Relaxed structures: P-3m1 La2O2S(01-11) on Fm-3m NaCl(100)

4 cells of La2O2S(01-11) on 8 of NaCl(100), with [1-213] along [011]; the film is strained by +0.4% and −2.2% in the plane and +0.8% along its normal. The learned potential PET-MAD placed the film on the substrate, for up to three pairs of terminations. DFT then relaxed up to 6 Å on each side of the interface, with the rest of the substrate held and the rest of the film rigid, and the same atoms of each slab alone.

The interface (56 Cl, 48 La, 56 Na, 48 O and 24 S atoms), relaxed in r2SCAN+rVV10:
232
Lattice="-7.8509 0 0 -3.9255 -15.7018 0 0 0 50.4" pbc="T T F"
Cl -9.811 -13.742 7.112
Cl -5.885 -13.742 7.112
Cl -9.811 -9.816 7.112
Cl -5.885 -9.816 7.112
Cl -5.885 -5.891 7.112
Cl -1.96 -5.891 7.112
Cl -5.885 -1.965 7.112
Cl -1.96 -1.965 7.112
Na -7.848 -11.777 7.218
Na -3.922 -11.777 7.218
Na -7.848 -7.852 7.218
Na -3.922 -7.852 7.218
Na -7.848 -3.926 7.218
Na -3.922 -3.926 7.218
Na -7.848 -0.001 7.218
Na -3.922 -0.001 7.218
Na -9.803 -13.734 9.926
Na -5.877 -13.734 9.926
Na -9.803 -9.809 9.926
Na -5.877 -9.809 9.926
Na -5.877 -5.883 9.926
Na -1.952 -5.883 9.926
Na -5.877 -1.958 9.926
Na -1.952 -1.958 9.926
Cl -7.848 -11.777 9.957
Cl -3.923 -11.777 9.957
Cl -7.848 -7.851 9.957
Cl -3.923 -7.851 9.957
Cl -7.848 -3.926 9.957
Cl -3.923 -3.926 9.957
Cl -7.848 -0.001 9.957
Cl -3.923 -0.001 9.957
Cl -9.814 -13.739 12.724
Cl -5.888 -13.739 12.724
Na -7.851 -11.776 12.724
Na -3.926 -11.776 12.724
Cl -9.814 -9.814 12.724
Cl -5.888 -9.814 12.724
Na -7.851 -7.851 12.724
Na -3.926 -7.851 12.724
Cl -5.888 -5.888 12.724
Cl -1.963 -5.888 12.724
Na -7.851 -3.925 12.724
Na -3.925 -3.925 12.724
Cl -5.888 -1.963 12.724
Cl -1.963 -1.963 12.724
Na -3.926 0 12.724
Na 0 0 12.724
Na -9.814 -13.739 15.5
Na -5.888 -13.739 15.5
Cl -7.851 -11.776 15.5
Cl -3.926 -11.776 15.5
Na -9.814 -9.814 15.5
Na -5.888 -9.814 15.5
Cl -7.851 -7.851 15.5
Cl -3.926 -7.851 15.5
Na -5.888 -5.888 15.5
Na -1.963 -5.888 15.5
Cl -7.851 -3.925 15.5
Cl -3.925 -3.925 15.5
Na -5.888 -1.963 15.5
Na -1.963 -1.963 15.5
Cl -3.925 0 15.5
Cl 0 0 15.5
Cl -9.814 -13.739 18.275
Cl -5.888 -13.739 18.275
Na -7.851 -11.776 18.275
Na -3.926 -11.776 18.275
Cl -9.814 -9.814 18.275
Cl -5.888 -9.814 18.275
Na -7.851 -7.851 18.275
Na -3.926 -7.851 18.275
Cl -5.888 -5.888 18.275
Cl -1.963 -5.888 18.275
Na -7.851 -3.925 18.275
Na -3.925 -3.925 18.275
Cl -5.888 -1.963 18.275
Cl -1.963 -1.963 18.275
Na -3.926 0 18.275
Na 0 0 18.275
Na -9.862 -13.738 20.999
Na -9.855 -9.813 21.003
Cl -7.821 -7.835 21.019
Na -5.821 -5.859 21.039
Na -5.865 -1.945 21.021
Cl -7.853 -15.698 21.071
Na -5.925 -13.742 21.106
Cl -7.909 -11.789 21.064
Cl -3.984 -11.786 21.062
Na -5.9 -9.833 21.086
Cl -3.91 -7.82 21.067
Na -1.905 -5.856 21.078
Cl -7.782 -3.911 21.09
Cl -3.855 -3.897 21.073
Na -1.917 -1.951 21.115
Cl -0.016 -0.001 21.09
Cl -10.055 -13.697 23.726
Cl -9.991 -9.714 23.702
Na -7.675 -7.856 23.678
Na -8.002 -15.579 23.844
Cl -5.593 -5.886 23.828
Cl -5.775 -1.931 23.775
Na -4.184 -11.84 23.895
Na -8.217 -11.733 23.864
Cl -6.114 -9.991 23.877
Na -3.679 -7.67 23.895
Cl -1.626 -5.766 23.918
Na -7.522 -3.943 23.941
Na -3.723 -3.806 23.851
Cl -6.071 -13.813 23.976
Cl -1.804 -1.966 24.012
Na -0.009 -0.037 23.964
O -8.368 -15.288 26.131
O -9.22 -11.382 26.17
O -3.649 -3.531 26.178
O -2.678 -7.463 26.273
La -9.863 -13.566 26.786
La -3.019 -9.683 26.792
La -4.18 -5.729 26.822
La -5.093 -1.783 26.782
S -7.717 -0.379 26.849
S -4.68 -12.171 26.857
S -5.835 -8.22 26.924
S -6.871 -4.304 26.864
La -6.378 -14.719 27.121
La -1.606 -2.938 27.112
La -7.305 -10.776 27.208
La -8.484 -6.84 27.206
O -8.884 -9.108 27.946
O -2.096 -5.156 27.944
O -3.017 -1.248 27.925
O -7.831 -13.053 27.959
O -5.573 -1.922 29.149
O -10.43 -13.702 29.152
O -3.586 -9.783 29.15
O -4.624 -5.836 29.171
La -4.123 -12.019 29.895
La -5.136 -8.086 29.893
La -6.144 -4.141 29.902
La -7.091 -0.227 29.895
S -5.775 -14.555 30.082
S -6.765 -10.626 30.106
S -7.786 -6.689 30.087
S -0.906 -2.764 30.073
La -8.398 -13.17 30.279
La -9.407 -9.236 30.282
La -2.562 -5.295 30.282
La -3.518 -1.381 30.265
O -8.976 -15.398 31.031
O -9.952 -11.473 31.03
O -3.1 -7.541 31.022
O -4.09 -3.606 31.029
O -4.623 -12.14 32.304
O -5.604 -8.215 32.304
O -6.586 -4.289 32.304
O -7.567 -0.364 32.304
La -5.175 -14.371 33.067
La -6.157 -10.446 33.067
La -7.138 -6.52 33.067
La -8.119 -2.595 33.067
S -7.803 -12.992 33.234
S -8.785 -9.066 33.234
S -1.915 -5.141 33.234
S -2.897 -1.216 33.234
La -9.448 -15.545 33.404
La -10.43 -11.62 33.404
La -3.56 -7.694 33.404
La -4.541 -3.769 33.404
O -10.982 -13.853 34.169
O -4.112 -9.928 34.169
O -5.093 -6.002 34.169
O -6.075 -2.077 34.169
O -5.628 -14.502 35.453
O -6.609 -10.576 35.453
O -7.591 -6.651 35.453
O -0.721 -2.725 35.453
La -7.162 -12.808 36.217
La -8.143 -8.882 36.217
La -1.274 -4.957 36.217
La -2.255 -1.031 36.217
S -8.809 -15.354 36.384
S -9.79 -11.428 36.384
S -2.92 -7.503 36.384
S -3.902 -3.577 36.384
La -3.584 -13.982 36.554
La -4.565 -10.056 36.554
La -5.547 -6.131 36.554
La -6.528 -2.205 36.554
O -5.117 -12.289 37.319
O -6.099 -8.364 37.319
O -7.08 -4.438 37.319
O -0.211 -0.513 37.319
O -7.615 -12.938 38.603
O -8.596 -9.012 38.603
O -1.727 -5.087 38.603
O -2.708 -1.161 38.603
La -8.165 -15.174 39.32
La -9.147 -11.248 39.32
La -2.277 -7.323 39.32
La -3.259 -3.397 39.32
S -10.802 -13.79 39.498
S -3.932 -9.864 39.498
S -4.914 -5.939 39.498
S -5.895 -2.013 39.498
La -5.576 -12.403 39.715
La -6.557 -8.478 39.715
La -7.539 -4.552 39.715
La -0.669 -0.627 39.715
O -6.126 -14.636 40.46
O -7.107 -10.71 40.46
O -8.089 -6.785 40.46
O -1.219 -2.859 40.46
O -8.654 -15.321 41.624
O -9.636 -11.395 41.624
O -2.766 -7.47 41.624
O -3.748 -3.544 41.624
La -10.146 -13.613 42.377
La -3.276 -9.688 42.377
La -4.257 -5.762 42.377
La -5.239 -1.837 42.377
La -6.627 -14.787 42.809
S -4.893 -12.217 42.777
La -7.608 -10.862 42.809
S -5.874 -8.291 42.777
La -8.59 -6.936 42.809
S -6.856 -4.366 42.777
La -1.72 -3.011 42.809
S -7.837 -0.44 42.777
O -8.157 -13.094 43.353
O -9.139 -9.169 43.353
O -2.269 -5.243 43.353
O -3.251 -1.318 43.353

The strained slab of P-3m1 La2O2S(01-11) alone (48 La, 48 O and 24 S atoms), relaxed in r2SCAN+rVV10:
120
Lattice="-7.8509 0 0 -3.9255 -15.7018 0 0 0 30.24" pbc="T T F"
O -8.386 -15.211 6.54
O -9.367 -11.286 6.54
O -2.497 -7.36 6.54
O -3.479 -3.435 6.54
La -9.914 -13.518 7.1
La -3.045 -9.592 7.1
La -4.026 -5.667 7.1
La -5.007 -1.741 7.1
S -4.773 -12.159 7.152
S -5.755 -8.234 7.152
S -6.736 -4.308 7.152
S -7.718 -0.383 7.152
La -6.389 -14.689 7.52
La -7.371 -10.764 7.52
La -8.352 -6.838 7.52
La -1.482 -2.913 7.52
O -7.881 -12.983 8.28
O -8.862 -9.058 8.28
O -1.992 -5.133 8.28
O -2.974 -1.207 8.28
O -10.431 -13.673 9.445
O -3.562 -9.748 9.445
O -4.543 -5.822 9.445
O -5.524 -1.896 9.445
La -4.11 -11.979 10.195
La -5.091 -8.054 10.195
La -6.072 -4.128 10.195
La -7.054 -0.203 10.195
S -5.756 -14.518 10.412
S -6.737 -10.592 10.412
S -7.718 -6.667 10.412
S -0.849 -2.742 10.412
La -8.386 -13.132 10.594
La -9.368 -9.206 10.594
La -2.498 -5.281 10.594
La -3.48 -1.355 10.594
O -8.943 -15.366 11.329
O -9.924 -11.44 11.329
O -3.054 -7.515 11.329
O -4.036 -3.589 11.329
O -4.564 -12.108 12.612
O -5.545 -8.182 12.612
O -6.527 -4.257 12.612
O -7.508 -0.331 12.612
La -5.116 -14.339 13.375
La -6.098 -10.414 13.375
La -7.079 -6.488 13.375
La -8.06 -2.563 13.375
S -7.744 -12.96 13.542
S -8.726 -9.034 13.542
S -1.856 -5.109 13.542
S -2.838 -1.183 13.542
La -9.389 -15.513 13.712
La -10.371 -11.588 13.712
La -3.501 -7.662 13.712
La -4.482 -3.737 13.712
O -10.923 -13.821 14.477
O -4.053 -9.895 14.477
O -5.035 -5.97 14.477
O -6.016 -2.044 14.477
O -5.569 -14.469 15.762
O -6.551 -10.544 15.762
O -7.532 -6.618 15.762
O -8.513 -2.693 15.762
La -7.103 -12.775 16.525
La -8.084 -8.85 16.525
La -9.066 -4.924 16.525
La -2.196 -0.999 16.525
S -8.75 -15.321 16.692
S -9.731 -11.396 16.692
S -2.861 -7.47 16.692
S -3.843 -3.545 16.692
La -3.525 -13.949 16.862
La -4.506 -10.024 16.862
La -5.488 -6.098 16.862
La -6.469 -2.173 16.862
O -5.059 -12.257 17.627
O -6.04 -8.332 17.627
O -7.021 -4.406 17.627
O -0.152 -0.481 17.627
O -7.556 -12.905 18.911
O -8.537 -8.98 18.911
O -1.668 -5.054 18.911
O -2.649 -1.129 18.911
La -8.106 -15.141 19.628
La -9.088 -11.216 19.628
La -2.218 -7.29 19.628
La -3.2 -3.365 19.628
S -10.743 -13.757 19.806
S -3.873 -9.832 19.806
S -4.855 -5.906 19.806
S -5.836 -1.981 19.806
La -5.517 -12.371 20.023
La -6.498 -8.445 20.023
La -7.48 -4.52 20.023
La -0.61 -0.595 20.023
O -6.067 -14.603 20.768
O -7.049 -10.678 20.768
O -8.03 -6.752 20.768
O -1.16 -2.827 20.768
O -8.595 -15.288 21.932
O -9.577 -11.363 21.932
O -2.707 -7.437 21.932
O -3.689 -3.512 21.932
La -10.087 -13.581 22.685
La -3.217 -9.655 22.685
La -4.198 -5.73 22.685
La -5.18 -1.804 22.685
La -6.568 -14.755 23.117
S -4.834 -12.184 23.085
La -7.549 -10.829 23.117
S -5.815 -8.259 23.085
La -8.531 -6.904 23.117
S -6.797 -4.333 23.085
La -1.661 -2.978 23.117
S -7.778 -0.408 23.085
O -8.098 -13.062 23.661
O -9.08 -9.136 23.661
O -2.21 -5.211 23.661
O -3.192 -1.285 23.661
